Relaxed crystal structures

Sr3Al2O6 (I-4), relaxed in HSE06:
{"group": "I-4", "cell": {"a": 10.822, "c": 6.072}, "sites": [["Sr", "2a", 0, 0, 0], ["Sr", "2c", 0, 0.5, 0.25], ["Sr", "8g", 0.168, 0.1922, 0.4182], ["Al", "8g", 0.0359, 0.3091, 0.8386], ["O", "8g", 0.0209, 0.1603, 0.7277], ["O", "8g", 0.1118, 0.624, 0.8667], ["O", "8g", 0.1172, 0.3137, 0.0877]]}

Ca3Al2O6 (R3), relaxed in HSE06:
{"group": "R3", "cell": {"a": 10.882, "c": 13.358}, "sites": [["Ca", "3a", 0, 0, 0], ["Ca", "3a", 0, 0, 0.229], ["Ca", "3a", 0, 0, 0.4734], ["Ca", "9b", 0.1391, 0.3498, 0.5495], ["Ca", "9b", 0.164, 0.8094, 0.0557], ["Al", "9b", 0.02, 0.5259, 0.4599], ["Al", "9b", 0.1615, 0.3594, 0.3291], ["O", "9b", 0.0269, 0.2937, 0.7221], ["O", "9b", 0.0983, 0.921, 0.3483], ["O", "9b", 0.1002, 0.2282, 0.9087], ["O", "9b", 0.1077, 0.6965, 0.4106], ["O", "9b", 0.176, 0.1447, 0.1133], ["O", "9b", 0.1939, 0.4442, 0.2135]]}
